Relaxed structures: Pnnm CaCl2(100) on I-42d CuInSe2(101)

4 cells of CaCl2(100) on 3 of CuInSe2(101), with [01-2] along [1-3-1]; the film is strained by +4.8% and +0.2% in the plane and −2.9% along its normal. The learned potential PET-MAD placed the film on the substrate, for up to three pairs of terminations. DFT then relaxed up to 6 Å on each side of the interface, with the rest of the substrate held and the rest of the film rigid, and the same atoms of each slab alone.

The interface (24 Ca, 48 Cl, 30 Cu, 30 In and 60 Se atoms), relaxed in r2SCAN+rVV10:
192
Lattice="8.6791 6.4874 0 -8.6791 6.4874 0 0 0 57.6" pbc="T T F"
Se 1.609 2.059 6.969
Se -1.284 8.546 6.969
Se 4.502 8.546 6.969
Cu 0.001 0.68 7.743
Cu -2.892 7.167 7.743
Cu 2.894 7.167 7.743
Cu 0.295 3.376 8.338
Cu -2.598 9.863 8.338
Cu 3.188 9.863 8.338
Se -4.482 5.729 8.517
Se 1.304 5.729 8.517
Se 7.09 5.729 8.517
In -5.903 7.874 9.161
In -0.117 7.874 9.161
In 5.669 7.874 9.161
Se -1.355 3.284 9.976
Se -4.248 9.772 9.976
Se 1.538 9.772 9.976
In -2.915 5.309 10.565
In 2.871 5.309 10.565
In -0.022 11.796 10.565
Se -7.224 7.289 11.367
Se -1.438 7.289 11.367
Se 4.348 7.289 11.367
Cu 0 2.654 11.859
Cu -2.893 9.141 11.859
Cu 2.893 9.141 11.859
Se -4.514 4.598 12.506
Se 1.272 4.598 12.506
Se -1.621 11.085 12.506
Cu -5.786 6.542 13.154
Cu 0 6.542 13.154
Cu 5.786 6.542 13.154
Se -1.446 1.922 13.645
Se -4.34 8.409 13.645
Se 1.446 8.409 13.645
In -2.893 3.944 14.448
In 2.893 3.944 14.448
In 0 10.431 14.448
Se -7.058 5.888 15.096
Se -1.272 5.888 15.096
Se 4.514 5.888 15.096
In 0 1.345 15.743
In -2.893 7.833 15.743
In 2.893 7.833 15.743
Se -4.34 3.368 16.547
Se 1.446 3.368 16.547
Se -1.446 9.855 16.547
Cu -5.786 5.234 17.038
Cu 0 5.234 17.038
Cu 5.786 5.234 17.038
Se -4.514 7.178 17.685
Se 1.272 7.178 17.685
Se 7.058 7.178 17.685
Cu -2.893 2.635 18.333
Cu 2.893 2.635 18.333
Cu 0 9.123 18.333
Se -1.447 4.502 18.824
Se 4.34 4.502 18.824
Se 1.446 10.989 18.824
In 0 0.037 19.627
In -2.893 6.524 19.627
In 2.893 6.524 19.627
Se 1.621 1.981 20.275
Se -1.272 8.469 20.275
Se 4.514 8.469 20.275
In 0 3.926 20.922
In -2.893 10.413 20.922
In 2.893 10.413 20.922
Se -4.34 5.948 21.726
Se 1.447 5.948 21.726
Se 7.233 5.948 21.726
Cu -5.786 7.814 22.217
Cu 0 7.814 22.217
Cu 5.786 7.814 22.217
Se -1.621 3.271 22.864
Se 4.165 3.271 22.864
Se 1.272 9.759 22.864
Cu -2.893 5.216 23.512
Cu 2.893 5.216 23.512
Cu 0 11.703 23.512
Se -7.233 7.082 24.003
Se -1.446 7.082 24.003
Se 4.339 7.082 24.003
In 0 2.617 24.806
In -2.893 9.104 24.806
In 2.893 9.104 24.806
Se -4.165 4.561 25.454
Se 1.621 4.561 25.454
Se -1.272 11.049 25.454
In -5.786 6.506 26.101
In 0 6.506 26.101
In 5.786 6.506 26.101
Se -1.448 2.038 26.899
Se -4.366 8.54 26.903
Se 1.488 8.485 26.946
Cu -2.956 3.85 27.405
Cu 2.862 3.92 27.425
Cu 0.048 10.364 27.351
Se -7.39 5.829 28.032
Se -1.662 5.816 27.968
Se 4.148 5.869 28.037
Cu -0.032 1.252 28.669
Cu -2.929 7.731 28.662
Cu 2.86 7.766 28.851
Se -1.51 9.647 29.052
Se 1.361 3.193 29.175
Se 4.346 9.634 29.228
In 5.86 5.284 29.909
In -5.801 5.172 30.003
In -0.099 5.263 29.955
Se -4.116 7.069 30.654
Se 7.51 7.111 30.662
Se 1.568 7.051 30.827
In 3.136 2.709 30.972
In 0.054 9.141 31.012
In -2.721 2.596 31.269
Se 4.53 4.588 31.978
Se -1.533 4.766 32.035
Se 1.405 11.035 32.035
Cl 4.025 8.512 32.742
Cl -1.401 8.288 32.979
Cl -6.247 8.295 33.238
Ca -3.684 6.722 33.766
Cl -1.476 1.726 33.886
Ca 0.418 6.43 33.968
Ca -8.077 6.506 34.155
Ca 5.065 6.502 34.223
Cl 2.647 5.313 35.098
Cl -1.475 11.483 35.065
Cl -5.663 5.362 35.171
Cl -1.685 5.528 35.427
Cl 0.761 8.535 35.704
Cl -3.696 8.633 35.714
Cl 0.779 1.812 36.188
Cl 4.854 8.301 36.177
Ca -1.524 3.155 36.938
Ca 2.839 3.284 37.092
Ca -1.481 9.652 37.05
Ca 2.831 9.801 37.09
Cl -3.675 4.329 38.417
Cl 0.665 4.329 38.417
Cl 5.004 4.329 38.417
Cl 0.665 10.817 38.417
Cl -5.845 7.572 38.718
Cl -1.505 7.572 38.718
Cl 2.834 7.572 38.718
Cl 7.174 7.572 38.718
Ca -8.014 6.492 40.074
Ca -3.675 6.492 40.074
Ca 0.665 6.492 40.074
Ca 5.004 6.492 40.074
Cl -5.845 5.41 41.429
Cl -1.505 5.41 41.429
Cl 2.834 5.41 41.429
Cl 7.174 5.41 41.429
Cl 0.665 2.168 41.729
Cl -3.675 8.655 41.729
Cl 0.665 8.655 41.729
Cl 5.004 8.655 41.729
Ca -1.505 3.248 43.086
Ca 2.834 3.248 43.086
Ca -1.505 9.735 43.086
Ca 2.834 9.735 43.086
Cl -3.675 4.329 44.44
Cl 0.665 4.329 44.44
Cl 5.004 4.329 44.44
Cl 0.665 10.817 44.44
Cl -5.845 7.572 44.741
Cl -1.505 7.572 44.741
Cl 2.834 7.572 44.741
Cl 7.174 7.572 44.741
Ca -8.015 6.512 46.095
Ca -3.676 6.512 46.095
Ca 0.664 6.511 46.095
Ca 5.003 6.511 46.095
Cl -5.846 5.507 47.538
Cl -1.507 5.507 47.538
Cl 2.833 5.507 47.538
Cl 7.172 5.507 47.538
Cl 0.663 2.191 47.714
Cl -3.676 8.678 47.714
Cl 0.663 8.678 47.714
Cl 5.003 8.678 47.714
Ca -1.506 3.321 49.144
Ca 2.834 3.321 49.144
Ca -1.506 9.808 49.144
Ca 2.834 9.808 49.144
Cl -3.675 3.873 50.632
Cl 0.664 3.873 50.632
Cl 5.004 3.873 50.632
Cl 0.664 10.361 50.632

The strained slab of Pnnm CaCl2(100) alone (24 Ca and 48 Cl atoms), relaxed in r2SCAN+rVV10:
72
Lattice="8.6791 6.4874 0 -8.6791 6.4874 0 0 0 32" pbc="T T F"
Cl -5.841 7.201 6.996
Cl -1.501 7.201 6.996
Cl 2.838 7.201 6.996
Cl 7.178 7.201 6.996
Ca -8.011 6.573 8.431
Ca -3.671 6.572 8.431
Ca 0.668 6.573 8.431
Ca 5.008 6.573 8.431
Cl -5.841 5.405 9.844
Cl -1.502 5.405 9.844
Cl 2.838 5.405 9.844
Cl 7.177 5.405 9.844
Cl 0.667 2.234 10.064
Cl -3.673 8.722 10.064
Cl 0.667 8.722 10.064
Cl 5.006 8.722 10.064
Ca -1.503 3.26 11.48
Ca 2.836 3.26 11.48
Ca -1.503 9.748 11.48
Ca 2.836 9.748 11.48
Cl -3.673 4.327 12.833
Cl 0.666 4.327 12.833
Cl 5.006 4.327 12.833
Cl 0.666 10.814 12.833
Cl -5.843 7.569 13.134
Cl -1.503 7.569 13.134
Cl 2.836 7.569 13.134
Cl 7.176 7.569 13.134
Ca -8.013 6.489 14.49
Ca -3.673 6.489 14.49
Ca 0.666 6.489 14.49
Ca 5.006 6.489 14.49
Cl -5.843 5.408 15.845
Cl -1.504 5.408 15.845
Cl 2.836 5.408 15.845
Cl 7.176 5.408 15.845
Cl 0.666 2.165 16.145
Cl -3.673 8.653 16.145
Cl 0.666 8.652 16.145
Cl 5.006 8.652 16.145
Ca -1.504 3.245 17.501
Ca 2.836 3.245 17.501
Ca -1.504 9.733 17.501
Ca 2.836 9.733 17.501
Cl -3.673 4.327 18.856
Cl 0.666 4.327 18.856
Cl 5.006 4.327 18.856
Cl 0.666 10.814 18.856
Cl -5.843 7.569 19.157
Cl -1.503 7.569 19.157
Cl 2.836 7.569 19.157
Cl 7.176 7.569 19.157
Ca -8.014 6.509 20.511
Ca -3.674 6.509 20.511
Ca 0.665 6.509 20.511
Ca 5.005 6.509 20.511
Cl -5.845 5.504 21.954
Cl -1.505 5.504 21.954
Cl 2.834 5.504 21.954
Cl 7.174 5.504 21.954
Cl 0.665 2.188 22.129
Cl -3.675 8.675 22.129
Cl 0.665 8.675 22.129
Cl 5.004 8.675 22.129
Ca -1.504 3.318 23.56
Ca 2.835 3.318 23.56
Ca -1.504 9.806 23.56
Ca 2.835 9.806 23.56
Cl -3.674 3.871 25.047
Cl 0.666 3.871 25.047
Cl 5.005 3.871 25.047
Cl 0.666 10.358 25.047

The interface (24 Ca, 48 Cl, 30 Cu, 30 In and 60 Se atoms), relaxed in r2SCAN+rVV10:
192
Lattice="8.6791 6.4874 0 -8.6791 6.4874 0 0 0 57.6" pbc="T T F"
Se -4.401 5.8 6.887
Se 1.385 5.8 6.887
Se 7.171 5.8 6.887
Se -1.185 3.359 8.055
Se -4.078 9.846 8.055
Se 1.708 9.846 8.055
In -5.349 7.661 8.263
In 0.437 7.661 8.263
In 6.223 7.661 8.263
In -2.87 5.156 8.83
In 2.916 5.156 8.83
In 0.023 11.643 8.83
Se -7.359 7.267 9.791
Se -1.573 7.267 9.791
Se 4.214 7.267 9.791
Cu -0.144 2.715 10.112
Cu -3.037 9.202 10.112
Cu 2.749 9.202 10.112
Se -4.494 4.567 10.825
Se 1.292 4.567 10.825
Se -1.601 11.055 10.825
Cu -5.768 6.517 11.454
Cu 0.018 6.517 11.454
Cu 5.804 6.517 11.454
Se -1.458 1.921 11.982
Se -4.351 8.408 11.982
Se 1.434 8.408 11.982
In -2.893 3.944 12.776
In 2.893 3.944 12.776
In 0 10.431 12.776
Se -7.058 5.888 13.424
Se -1.272 5.888 13.424
Se 4.514 5.888 13.424
In 0 1.345 14.071
In -2.893 7.833 14.071
In 2.893 7.833 14.071
Se -4.34 3.368 14.875
Se 1.446 3.368 14.875
Se -1.446 9.855 14.875
Cu -5.786 5.234 15.366
Cu 0 5.234 15.366
Cu 5.786 5.234 15.366
Se -4.514 7.178 16.013
Se 1.272 7.178 16.013
Se 7.058 7.178 16.013
Cu -2.893 2.635 16.66
Cu 2.893 2.635 16.66
Cu 0 9.123 16.66
Se -1.447 4.502 17.151
Se 4.34 4.502 17.151
Se 1.446 10.989 17.151
In 0 0.037 17.955
In -2.893 6.524 17.955
In 2.893 6.524 17.955
Se 1.621 1.981 18.602
Se -1.272 8.469 18.602
Se 4.514 8.469 18.602
In 0 3.926 19.25
In -2.893 10.413 19.25
In 2.893 10.413 19.25
Se -4.34 5.948 20.053
Se 1.447 5.948 20.053
Se 7.233 5.948 20.053
Cu -5.786 7.814 20.544
Cu 0 7.814 20.544
Cu 5.786 7.814 20.544
Se -1.621 3.271 21.192
Se 4.165 3.271 21.192
Se 1.272 9.759 21.192
Cu -2.893 5.216 21.839
Cu 2.893 5.216 21.839
Cu 0 11.703 21.839
Se -7.233 7.082 22.33
Se -1.446 7.082 22.33
Se 4.339 7.082 22.33
In 0 2.617 23.134
In -2.893 9.104 23.134
In 2.893 9.104 23.134
Se -4.165 4.561 23.781
Se 1.621 4.561 23.781
Se -1.272 11.049 23.781
In -5.786 6.506 24.429
In 0 6.506 24.429
In 5.786 6.506 24.429
Se -1.446 2.041 25.232
Se -4.339 8.528 25.232
Se 1.447 8.528 25.232
Cu -2.893 3.907 25.723
Cu 2.893 3.907 25.723
Cu 0 10.395 25.723
Se -7.407 5.852 26.371
Se -1.621 5.852 26.371
Se 4.165 5.851 26.371
Cu 0.032 1.333 26.992
Cu -2.947 7.759 27.047
Cu 2.841 7.762 27.059
Se 1.492 3.167 27.539
Se -1.421 9.572 27.491
Se 4.288 9.653 27.46
In 5.854 5.148 28.226
In 0.077 5.217 28.246
In -5.819 5.158 28.328
Se 7.387 7.16 28.891
Se -4.284 7.19 28.984
Se 1.688 7.113 29.084
In -2.949 2.569 29.544
In -0.088 8.965 29.672
In 2.796 2.631 29.761
Se -1.586 4.718 30.162
Se 1.226 11.155 30.309
Se 4.476 4.594 30.354
Cu -2.532 6.877 30.495
Cu 0.096 0.291 30.777
Cu 3.254 6.63 30.85
Cu 2.999 10.31 31.531
Cu -2.369 10.35 31.608
Se 4.423 8.533 31.68
Se 1.254 2.091 31.772
Cu -0.273 3.786 31.849
Se -1.332 8.297 31.902
Cl 7.305 5.751 32.669
Cl -5.413 5.621 33
Cl 2.744 5.573 33.028
Cl -1.196 5.042 33.576
Ca 5.099 6.87 34.001
Ca -7.697 6.85 34.071
Ca -3.308 6.782 34.135
Ca 0.751 6.874 34.18
Cl -1.288 1.605 35.219
Cl 2.987 8.207 35.24
Cl -5.522 8.123 35.291
Cl -1.324 8.04 35.527
Cl 5.254 4.802 35.779
Cl 0.859 11.248 35.788
Cl -3.514 4.904 36.038
Cl 0.986 4.98 36.104
Ca 3.095 3.649 37.15
Ca -1.26 3.681 37.071
Ca 3.043 10.135 37.172
Ca -1.288 10.181 37.173
Cl -3.443 2.58 38.499
Cl 0.896 2.58 38.499
Cl -3.443 9.068 38.499
Cl 0.896 9.068 38.499
Cl -5.613 5.825 38.799
Cl -1.273 5.825 38.799
Cl 3.066 5.825 38.799
Cl 7.406 5.825 38.799
Ca -7.783 6.905 40.156
Ca -3.443 6.905 40.156
Ca 0.896 6.905 40.156
Ca 5.236 6.905 40.156
Cl -1.273 1.5 41.51
Cl -5.613 7.987 41.51
Cl -1.273 7.987 41.51
Cl 3.066 7.987 41.51
Cl -3.443 4.742 41.811
Cl 0.896 4.742 41.811
Cl 5.236 4.742 41.811
Cl 0.896 11.229 41.811
Ca -1.273 3.662 43.167
Ca 3.066 3.662 43.167
Ca -1.273 10.149 43.167
Ca 3.066 10.149 43.167
Cl -3.443 2.58 44.522
Cl 0.896 2.58 44.522
Cl -3.443 9.068 44.522
Cl 0.896 9.068 44.522
Cl -5.613 5.825 44.822
Cl -1.273 5.825 44.822
Cl 3.066 5.825 44.822
Cl 7.406 5.825 44.822
Ca -7.784 6.886 46.176
Ca -3.444 6.886 46.176
Ca 0.895 6.886 46.176
Ca 5.235 6.886 46.176
Cl -1.275 1.403 47.62
Cl -5.615 7.89 47.62
Cl -1.275 7.89 47.62
Cl 3.064 7.89 47.62
Cl -3.444 4.719 47.795
Cl 0.895 4.719 47.795
Cl 5.234 4.719 47.795
Cl 0.895 11.207 47.795
Ca -1.274 3.589 49.226
Ca 3.065 3.589 49.226
Ca -1.274 10.076 49.226
Ca 3.065 10.076 49.226
Cl -3.443 3.037 50.713
Cl 0.896 3.037 50.713
Cl -3.443 9.524 50.713
Cl 0.896 9.524 50.713
